Relaxed surfaces of TaSi2 (P6222)

Miller indices refer to the conventional cell with roughly a = 4.8 Å, c = 6.6 Å. A slab's termination, or an adsorbate's site, needn't be the most stable one. Unless it was free, the lattice is the bulk crystal's, which may come from another functional.

A (10-11) slab (18 Si and 9 Ta atoms), relaxed in r2SCAN:
27
Lattice="4.7787 0 0 2.3893 7.7542 0 0 0 25.458" pbc="T T F"
Si 1.246 1.528 7.622
Si 4.784 7.094 8.14
Ta 3.663 1.678 8.693
Si 3.488 4.247 8.671
Ta 2.386 6.504 9.242
Ta 1.154 3.484 9.81
Si 1.287 0.892 9.928
Si 4.782 5.743 10.265
Si 3.521 0.22 10.939
Si 3.512 2.78 11.007
Si 2.371 4.952 11.585
Si 1.243 2.078 12.138
Ta 3.589 7.195 12.133
Ta 4.768 4.261 12.729
Ta 3.589 1.327 13.325
Si 6.022 6.443 13.32
Si 2.371 3.57 13.873
Si 1.132 0.547 14.519
Si 3.512 5.742 14.451
Si 4.782 2.779 15.193
Si 6.066 7.63 15.53
Ta 5.933 5.038 15.648
Ta 2.386 2.018 16.216
Si 3.488 4.275 16.787
Ta 3.663 6.844 16.765
Si 4.784 1.428 17.318
Si 6.025 6.994 17.836

A (11-21) slab (30 Si and 15 Ta atoms), relaxed in r2SCAN:
45
Lattice="8.1139 0 0 3.8923 7.1194 0 0 0 24.7411" pbc="T T F"
Si 10.447 7.019 7.484
Si 4.967 2.262 7.631
Ta 3.655 4.618 7.705
Si 3.469 0.206 7.78
Si 1.854 2.781 7.832
Ta 8.754 5.106 7.958
Si 4.757 6.838 8.126
Si 6.209 4.399 8.152
Ta 7.543 2.097 8.336
Si 3.725 2.969 9.704
Ta 5.112 0.644 9.795
Si 10.381 5.425 9.862
Ta 1.926 1.099 10.044
Si 8.632 3.593 10.135
Si 7.28 5.822 10.054
Si 6.185 2.944 10.403
Si 7.586 0.472 10.544
Ta 4.771 5.249 10.486
Si 3.659 1.421 12.03
Ta 2.295 3.785 12.023
Si 9.026 6.136 11.969
Si 8.688 1.865 12.371
Ta 7.245 4.298 12.371
Si 5.807 6.723 12.371
Ta 6.177 1.276 12.718
Si 3.376 6.064 12.711
Si 4.777 3.617 12.772
Si 2.324 2.163 14.197
Si 8.941 4.578 14.338
Ta 7.597 6.925 14.255
Si 7.197 2.743 14.606
Ta 0.597 0.311 14.698
Si 5.891 4.998 14.687
Si 4.752 2.087 14.879
Ta 3.36 4.417 14.946
Si 10.099 6.749 15.037
Ta 9.032 2.98 16.405
Si 2.317 0.58 16.615
Si 7.653 5.255 16.589
Ta 5.811 3.361 16.783
Si 7.27 1.181 16.909
Ta 4.794 0.482 17.036
Si 4.533 5.648 16.961
Si 10.124 5.32 17.11
Si 3.321 2.793 17.257

A (11-20) slab (30 Si and 15 Ta atoms), relaxed in r2SCAN with the first 18 atoms held:
45
Lattice="6.5574 0 0 0 8.2769 0 0 0 25.7122" pbc="T T F"
Ta 3.279 0 11.094
Si 3.279 2.828 11.094
Si 3.279 5.449 11.094
Si 1.093 3.483 12.229
Si 5.465 4.793 12.229
Si 1.093 0.655 12.349
Ta 5.465 2.069 12.289
Ta 1.093 6.208 12.289
Si 5.465 7.622 12.349
Si 3.279 1.31 13.483
Ta 3.279 4.138 13.483
Si 3.279 6.967 13.483
Si 5.465 0.655 14.618
Si 1.093 7.622 14.618
Ta 1.093 2.069 14.678
Si 5.465 3.483 14.738
Si 1.093 4.793 14.738
Ta 5.465 6.208 14.678
Si 1.058 3.483 7.497
Si 5.499 4.794 7.497
Si 1.089 0.592 7.581
Si 5.468 7.685 7.581
Ta 5.529 2.083 7.688
Ta 1.029 6.194 7.688
Si 3.23 1.386 8.599
Si 3.327 6.891 8.599
Ta 3.279 4.138 8.71
Si 5.461 0.64 9.844
Si 1.097 7.637 9.844
Ta 1.08 2.073 9.904
Ta 5.478 6.204 9.904
Si 5.468 3.484 9.969
Si 1.09 4.793 9.969
Ta 3.279 0 15.903
Si 3.242 2.84 15.882
Si 3.315 5.437 15.882
Ta 5.38 2.079 16.98
Ta 1.177 6.198 16.98
Si 1.063 3.509 17.066
Si 5.494 4.768 17.066
Si 1.053 0.707 17.192
Si 5.504 7.57 17.192
Ta 3.279 4.138 18.132
Si 3.152 1.28 18.34
Si 3.406 6.997 18.34

A (10-12) slab (24 Si and 12 Ta atoms), relaxed in r2SCAN:
36
Lattice="4.7787 0 0 0 10.5597 0 0 0 25.2228" pbc="T T F"
Si 3.599 2.615 7.634
Si 4.698 5.788 8.012
Si 3.656 8.673 8.317
Ta 1.201 1.841 8.42
Ta 2.378 4.709 8.827
Si 3.583 0.558 9.016
Ta 1.24 7.724 9.216
Si 4.766 3.765 9.503
Si 1.219 10.189 9.86
Si 3.613 6.663 10.009
Si 2.412 2.509 10.522
Si 1.123 5.596 10.88
Ta 3.603 9.097 10.946
Ta 4.773 1.472 11.296
Ta 3.57 4.487 11.742
Si 1.137 8 11.769
Si 2.356 0.451 12.098
Si 1.248 3.364 12.614
Si 3.638 6.966 12.609
Si 4.745 9.879 13.125
Si 3.526 2.33 13.454
Ta 1.181 5.843 13.481
Ta 2.384 8.858 13.927
Ta 1.214 1.233 14.277
Si 3.512 4.733 14.343
Si 0.022 7.821 14.701
Si 1.224 3.667 15.213
Si 3.609 0.141 15.363
Si 2.377 6.564 15.72
Ta 3.63 2.605 16.006
Si 1.193 9.772 16.207
Ta 4.767 5.621 16.396
Ta 3.59 8.489 16.803
Si 1.267 1.657 16.906
Si 2.309 4.542 17.211
Si 1.21 7.715 17.589

A (10-10) slab (36 Si and 18 Ta atoms), relaxed in r2SCAN:
54
Lattice="4.7787 0 0 0 13.1149 0 0 0 27.3154" pbc="T T F"
Ta 2.389 1.093 7.75
Si 1.219 3.24 8.069
Si 3.56 12.061 8.069
Si 3.402 5.675 8.387
Si 1.377 9.626 8.387
Si 0 1.093 8.768
Si 0 7.65 8.831
Ta 3.55 3.264 9.516
Ta 1.106 5.431 9.513
Ta 3.673 9.87 9.513
Ta 1.229 12.037 9.516
Si 2.389 7.65 10.212
Si 2.389 1.093 10.353
Si 1.231 3.26 10.901
Si 3.492 5.471 10.942
Si 1.287 9.83 10.942
Si 3.548 12.041 10.901
Ta 0 1.093 11.619
Ta 0 7.65 11.606
Si 3.504 3.272 12.226
Si 1.232 5.457 12.217
Si 3.547 9.843 12.217
Si 1.275 12.029 12.226
Si 2.389 1.093 12.947
Si 2.389 7.65 12.895
Ta 1.182 3.291 13.656
Ta 3.572 5.452 13.659
Ta 1.207 9.849 13.659
Ta 3.596 12.009 13.656
Si 0 1.093 14.42
Si 0 7.65 14.368
Si 3.621 3.286 15.099
Si 1.115 5.472 15.089
Si 3.664 9.829 15.089
Si 1.157 12.015 15.099
Ta 2.389 1.093 15.709
Ta 2.389 7.65 15.697
Si 1.102 3.273 16.373
Si 3.62 5.483 16.414
Si 1.158 9.817 16.414
Si 3.676 12.028 16.373
Si 0 7.65 16.962
Si 0 1.093 17.103
Ta 3.495 3.312 17.802
Ta 1.16 5.479 17.799
Ta 3.618 9.821 17.799
Ta 1.284 11.988 17.802
Si 2.389 1.093 18.484
Si 2.389 7.65 18.547
Si 1.013 3.068 18.928
Si 3.766 12.232 18.928
Si 3.608 5.504 19.246
Si 1.17 9.797 19.246
Ta 0 7.65 19.566

A (22-43) slab (60 Si and 30 Ta atoms), relaxed in r2SCAN:
90
Lattice="8.2769 0 0 4.1385 14.9459 0 0 0 24.4403" pbc="T T F"
Si 0.568 0.447 7.389
Si 1.556 2.79 7.475
Si 6.86 2.8 7.466
Si 3.447 5.397 7.492
Si 3.544 0.35 7.586
Ta 6.173 0.395 7.624
Ta 4.22 2.917 7.616
Si 8.86 5.201 7.6
Ta 6.165 5.269 7.677
Si 4.825 7.26 8.419
Si 7.659 7.259 8.445
Si 10.955 9.731 8.512
Si 5.747 9.791 8.451
Ta 2.048 7.224 8.618
Ta 8.348 9.805 8.621
Si 4.71 12.121 8.63
Si 7.626 12.272 8.552
Ta 10.319 12.234 8.728
Si 8.901 14.201 9.486
Si 11.778 14.165 9.539
Si 2.839 1.73 9.574
Si 5.435 1.736 9.638
Ta 8.292 1.743 9.595
Ta 2.056 4.209 9.647
Si 7.617 4.238 9.557
Ta 6.201 14.182 9.553
Si 4.771 4.189 9.718
Ta 4.178 8.606 10.54
Ta 6.197 6.152 10.639
Si 8.9 6.194 10.558
Si 6.981 8.638 10.561
Si 9.591 8.646 10.645
Si 3.493 11.131 10.602
Si 3.469 6.122 10.688
Ta 6.181 11.127 10.686
Si 8.893 11.099 10.739
Si 1.322 0.58 11.684
Ta 4.143 0.569 11.697
Si 6.985 0.57 11.689
Si 3.471 3.087 11.679
Ta 6.198 3.061 11.731
Si 7.582 13.034 11.733
Ta 10.331 13.046 11.661
Si 4.769 13.092 11.661
Si 8.928 3.042 11.753
Ta 2.06 5.01 12.709
Si 4.79 5.029 12.687
Ta 8.282 7.501 12.744
Si 7.582 9.982 12.707
Si 7.61 4.983 12.761
Si 2.847 7.501 12.752
Si 5.461 7.49 12.756
Si 4.769 9.925 12.779
Ta 10.331 9.97 12.779
Si 8.893 11.918 13.702
Ta 2.058 1.918 13.801
Si 7.607 1.949 13.752
Si 3.494 11.886 13.838
Ta 6.181 11.89 13.754
Si 9.59 14.37 13.796
Si 4.762 1.876 13.882
Ta 4.178 14.411 13.9
Si 6.981 14.378 13.88
Si 8.909 3.881 14.722
Ta 6.194 3.862 14.793
Ta 4.154 6.328 14.845
Si 9.574 6.335 14.802
Si 3.479 3.833 14.883
Si 6.977 6.34 14.867
Ta 6.202 8.834 14.888
Si 3.501 8.851 14.902
Si 8.902 8.815 14.954
Ta 10.32 10.783 15.712
Ta 6.187 0.846 15.822
Si 4.71 10.895 15.81
Ta 8.348 13.21 15.819
Si 7.626 10.744 15.889
Si 10.955 13.286 15.928
Si 0.686 0.811 16.021
Si 3.521 0.812 15.994
Si 5.747 13.225 15.989
Ta 2.027 2.802 16.763
Si 4.722 2.87 16.84
Ta 8.359 5.154 16.825
Ta 10.312 7.675 16.817
Si 7.585 2.673 16.948
Si 7.682 7.72 16.854
Si 2.722 5.271 16.975
Si 5.695 5.28 16.965
Si 4.706 7.623 17.052

A (21-31) slab (42 Si and 21 Ta atoms), relaxed in r2SCAN with the first 24 atoms held:
63
Lattice="8.1139 0 0 1.0779 10.5046 0 0 0 25.4118" pbc="T T F"
Si 5.803 7.773 10.785
Ta 1.961 9.466 10.798
Ta 2.305 4.805 11.051
Si 3.368 7.175 11.241
Ta 7.246 5.397 11.305
Si 3.677 2.518 11.609
Si 0.574 3.02 11.825
Si 4.776 4.802 11.876
Si 5.155 0.137 12.015
Si 1.911 0.818 12.306
Ta 6.183 2.511 12.319
Ta 7.605 8.355 12.573
Si 7.59 0.22 12.763
Ta 4.431 8.946 12.826
Si 0.863 6.067 13.131
Si 5.874 6.57 13.346
Si 1.961 8.351 13.397
Si 2.341 3.687 13.536
Si 7.21 4.368 13.828
Ta 3.368 6.06 13.841
Ta 3.713 1.4 14.094
Ta 0.539 1.991 14.348
Si 4.776 3.77 14.284
Si 6.162 9.617 14.652
Si 6.506 0.034 7.425
Si 3.295 0.185 7.95
Ta 7.552 2.222 8.007
Si 0.802 0.02 8.197
Ta 8.946 8.241 8.192
Ta 5.937 8.728 8.363
Si 2.226 5.973 8.568
Si 7.188 6.437 8.704
Si 3.386 8.149 8.708
Si 3.725 3.612 9.07
Si 0.603 4.176 9.11
Ta 4.75 5.925 9.375
Ta 5.141 1.238 9.528
Ta 1.97 1.808 9.717
Si 6.178 3.636 9.666
Si 7.57 9.481 10.128
Si 4.486 9.92 10.316
Si 7.595 1.241 10.406
Si 0.929 7.082 10.496
Si 6.189 1.406 14.894
Si 3.079 10.121 14.926
Si 7.635 7.257 15.026
Si 4.394 7.929 15.325
Ta 8.659 9.632 15.276
Ta 0.886 4.948 15.573
Si 1.944 7.33 15.84
Ta 5.795 5.568 15.877
Si 2.269 2.621 16.244
Si 7.209 3.282 16.365
Si 3.336 4.914 16.47
Ta 4.771 2.655 16.68
Si 3.793 0.262 16.787
Si 0.624 0.793 16.976
Ta 6.274 8.452 17.032
Si 6.241 0.426 17.233
Ta 3.018 9.082 17.317
Si 7.882 6.377 17.356
Si 4.232 6.897 17.653
Si 8.671 8.741 17.918

A (21-30) slab (42 Si and 21 Ta atoms), relaxed in r2SCAN with the first 24 atoms held:
63
Lattice="6.5574 0 0 0 12.6432 0 0 0 26.1756" pbc="T T F"
Ta 5.465 2.709 11.152
Si 3.279 7.744 11.4
Si 1.093 1.332 11.479
Si 5.465 0.045 11.726
Ta 3.279 4.967 11.934
Ta 1.093 11.289 11.934
Si 5.465 9.889 12.143
Si 1.093 8.602 12.39
Si 3.279 2.19 12.469
Ta 5.465 7.225 12.716
Si 1.093 5.847 13.043
Si 3.279 12.26 12.964
Si 5.465 4.561 13.29
Ta 1.093 3.161 13.499
Ta 3.279 9.482 13.499
Si 5.465 1.761 13.707
Si 1.093 0.474 13.954
Si 3.279 6.705 14.033
Ta 5.465 11.74 14.281
Si 3.279 4.132 14.528
Si 1.093 10.363 14.607
Si 5.465 9.076 14.855
Ta 3.279 1.355 15.063
Ta 1.093 7.676 15.063
Si 1.183 7.624 7.775
Si 5.673 9.019 7.775
Ta 5.565 6.42 8.217
Si 1.116 4.893 8.372
Si 2.963 11.024 8.544
Si 5.461 3.756 8.597
Ta 3.329 8.525 8.829
Si 5.449 0.939 9.029
Ta 1.019 2.281 8.988
Si 3.246 5.853 9.225
Si 0.997 12.249 9.245
Ta 5.412 10.829 9.616
Si 3.318 3.144 9.739
Si 1.075 9.454 9.854
Si 5.494 8.183 10.217
Ta 3.263 0.43 10.321
Ta 1.081 6.757 10.413
Si 5.468 5.36 10.6
Si 1.088 4.099 10.837
Si 3.27 10.297 10.938
Si 5.456 6.276 15.312
Si 1.101 4.999 15.472
Si 3.297 11.234 15.596
Ta 5.464 3.624 15.842
Si 3.245 8.706 16.067
Si 1.09 2.229 16.223
Si 5.463 0.898 16.42
Ta 1.096 12.187 16.494
Ta 3.235 5.925 16.668
Si 5.481 10.771 16.916
Si 1.039 9.55 17.145
Si 3.315 3.146 17.309
Ta 5.4 8.076 17.313
Si 3.293 0.406 17.644
Si 1.001 6.759 17.729
Ta 1.071 4.158 17.934
Si 5.43 5.297 17.987
Ta 3.252 10.453 18.056
Si 3.073 7.985 18.501

A (10-13) slab (36 Si and 18 Ta atoms), relaxed in r2SCAN:
54
Lattice="4.7787 0 0 2.3893 14.0407 0 0 0 27.8177" pbc="T T F"
Si 3.51 1.586 7.61
Ta 1.086 0.675 8.296
Si 4.682 4.748 8.514
Si 5.847 13.47 8.764
Ta 2.359 3.509 9.139
Si 3.661 7.544 9.371
Si 3.643 12.273 9.373
Si 4.743 2.486 9.62
Ta 1.252 6.391 10.076
Ta 6.048 11.178 10.099
Si 2.384 1.05 10.431
Si 3.644 9.827 10.369
Si 3.622 5.225 10.645
Ta 2.393 13.95 11.027
Si 6.032 8.705 11.121
Si 1.115 4.022 11.322
Si 4.782 12.772 11.618
Ta 3.557 2.773 11.971
Ta 3.643 7.44 12.027
Si 2.434 11.419 12.311
Si 1.239 1.519 12.634
Si 1.172 6.231 12.646
Ta 4.794 10.26 12.867
Si 3.519 0.344 13.25
Si 3.664 5.055 13.273
Si 2.38 9.118 13.488
Ta 1.208 3.788 13.914
Ta 3.598 13.142 13.904
Si 4.769 7.812 14.33
Si 6.054 11.875 14.544
Si 3.519 2.545 14.567
Ta 2.405 6.67 14.951
Si 1.239 1.37 15.183
Si 3.561 10.699 15.172
Si 4.823 5.511 15.507
Ta 3.557 0.116 15.847
Ta 6.032 9.491 15.791
Si 2.393 4.158 16.2
Si 3.504 12.908 16.496
Si 3.642 8.225 16.696
Ta 4.782 2.98 16.791
Si 6.01 11.705 17.173
Si 2.384 1.839 17.386
Si 1.254 7.103 17.449
Ta 3.658 5.753 17.718
Ta 3.64 10.539 17.742
Si 4.743 0.404 18.198
Si 1.253 4.658 18.445
Si 6.05 9.386 18.447
Ta 4.748 13.422 18.679
Si 3.458 3.461 19.054
Si 2.292 12.183 19.304
Ta 1.086 2.215 19.521
Si 3.51 1.304 20.208

A (11-22) slab (36 Si and 18 Ta atoms), relaxed in r2SCAN:
54
Lattice="8.1139 0 0 0 8.2769 0 0 0 25.2958" pbc="T T F"
Si 0.201 7.694 7.396
Ta 0.199 2.09 7.626
Si 0.117 4.721 7.573
Si 2.617 1.428 7.761
Si 2.539 6.709 7.771
Ta 2.657 4.057 7.923
Si 5.12 4.772 8.152
Si 4.93 7.719 8.176
Ta 5.046 2.105 8.3
Si 6.916 3.498 9.322
Si 6.857 0.641 9.351
Ta 6.882 6.214 9.359
Si 1.243 5.441 9.713
Ta 1.262 8.273 9.721
Si 1.252 2.849 9.79
Si 3.743 0.655 10.025
Ta 3.705 6.228 10.101
Si 3.671 3.505 10.176
Si 5.516 7.635 11.303
Ta 5.49 2.075 11.364
Si 5.454 4.808 11.404
Si 7.938 6.956 11.643
Si 7.946 1.292 11.66
Ta 7.927 4.131 11.686
Ta 2.291 2.082 12.038
Si 2.323 4.81 11.981
Si 2.259 7.628 12.048
Si 4.118 3.49 13.248
Si 4.054 0.672 13.314
Ta 4.086 6.22 13.258
Si 6.546 5.43 13.636
Ta 6.564 8.269 13.609
Si 6.553 2.817 13.653
Si 0.923 0.67 13.892
Ta 0.888 6.213 13.932
Si 0.861 3.497 13.993
Si 2.706 7.643 15.12
Ta 2.673 2.09 15.195
Si 2.634 4.794 15.271
Si 5.125 6.987 15.506
Si 5.134 1.302 15.583
Ta 5.115 4.134 15.575
Ta 7.609 2.076 15.937
Si 7.635 4.779 15.944
Si 7.576 7.636 15.974
Ta 1.331 6.243 16.995
Si 1.258 0.634 17.144
Si 1.447 3.581 17.12
Ta 3.72 8.196 17.373
Si 3.839 2.57 17.525
Si 3.761 5.567 17.535
Si 6.26 0.583 17.723
Ta 6.179 6.229 17.67
Si 6.176 3.556 17.9

A (20-21) slab (72 Si and 36 Ta atoms), relaxed in r2SCAN:
108
Lattice="4.7787 0 0 0 27.5047 0 0 0 26.8061" pbc="T T F"
Si 3.548 4.959 7.465
Ta 2.325 7.144 7.786
Si 1.101 18.876 7.754
Si 0.029 14.062 8.117
Si 2.363 0.196 8.245
Si 1.038 11.727 8.152
Ta 1.221 16.368 8.221
Ta 3.582 2.509 8.302
Si 1.846 9.564 8.331
Si 3.345 25.172 8.271
Si 4.721 6.769 8.713
Ta 3.543 18.414 8.834
Si 2.439 20.743 8.792
Si 3.874 22.931 8.817
Ta 1.233 4.541 8.853
Si 3.595 11.25 9.203
Si 3.625 15.907 9.289
Si 1.222 2.038 9.397
Ta 2.377 13.603 9.417
Si 1.209 24.989 9.391
Ta 4.707 27.255 9.494
Ta 3.592 8.725 10.067
Si 0.034 20.256 10.142
Si 3.529 4.131 10.212
Si 2.403 6.396 10.25
Si 1.133 17.984 10.172
Ta 1.256 22.543 10.218
Si 4.761 13.17 10.573
Ta 1.15 10.82 10.693
Si 1.095 15.469 10.68
Si 2.325 26.878 10.69
Si 3.489 1.652 10.789
Ta 3.563 24.595 10.882
Si 3.644 17.535 11.348
Si 1.258 3.722 11.4
Ta 0.015 6.029 11.447
Si 1.247 8.331 11.35
Ta 2.422 19.82 11.464
Si 3.684 22.088 11.479
Si 3.483 10.433 12.037
Si 2.358 12.703 12.039
Ta 3.555 15.023 12.001
Ta 1.165 1.231 12.137
Si 1.113 24.183 12.193
Si 4.747 26.455 12.21
Si 2.39 5.634 12.718
Si 3.509 7.952 12.666
Ta 1.21 17.105 12.718
Si 0.016 19.422 12.668
Ta 3.577 3.322 12.798
Si 1.161 21.702 12.755
Si 1.213 10.028 13.297
Ta 4.751 12.307 13.319
Si 1.233 14.587 13.369
Si 3.622 23.773 13.437
Si 3.602 0.827 13.509
Ta 2.361 26.053 13.487
Ta 1.187 7.533 14.009
Si 1.12 2.903 14.141
Si 0.001 5.222 14.088
Si 3.551 16.658 14.051
Si 2.405 18.938 14.138
Ta 3.6 21.255 14.088
Si 2.357 11.905 14.596
Si 3.502 14.177 14.613
Ta 3.554 9.624 14.669
Si 1.093 0.422 14.769
Ta 1.166 23.337 14.806
Si 4.747 25.657 14.767
Si 1.295 16.272 15.327
Ta 0.032 18.54 15.342
Ta 2.405 4.827 15.359
Si 3.647 7.133 15.406
Si 3.636 2.525 15.456
Si 1.255 20.825 15.458
Ta 1.174 13.765 15.925
Si 1.1 9.203 16.017
Ta 3.539 0.035 16.113
Si 4.715 11.482 16.116
Si 3.485 22.891 16.127
Si 2.372 25.19 16.233
Si 0.014 4.46 16.557
Si 1.139 6.725 16.594
Ta 3.645 15.817 16.588
Si 3.522 20.376 16.634
Ta 1.202 2.13 16.739
Si 2.424 18.104 16.664
Ta 2.318 11.105 17.312
Si 3.611 8.817 17.409
Si 3.598 13.371 17.415
Ta 4.767 24.757 17.389
Si 1.236 22.453 17.517
Si 1.205 27.11 17.603
Ta 3.623 6.314 17.953
Si 1.484 15.429 17.989
Si 0.05 17.617 18.014
Ta 1.153 19.946 17.972
Si 2.332 4.086 18.093
Si 4.235 1.291 18.475
Ta 1.193 8.347 18.504
Si 0.956 13.188 18.535
Si 4.752 10.66 18.561
Ta 3.61 21.992 18.586
Si 2.419 24.298 18.689
Si 3.428 26.633 18.654
Ta 4.715 3.711 19.02
Si 3.491 19.484 19.052
Si 1.159 5.896 19.342
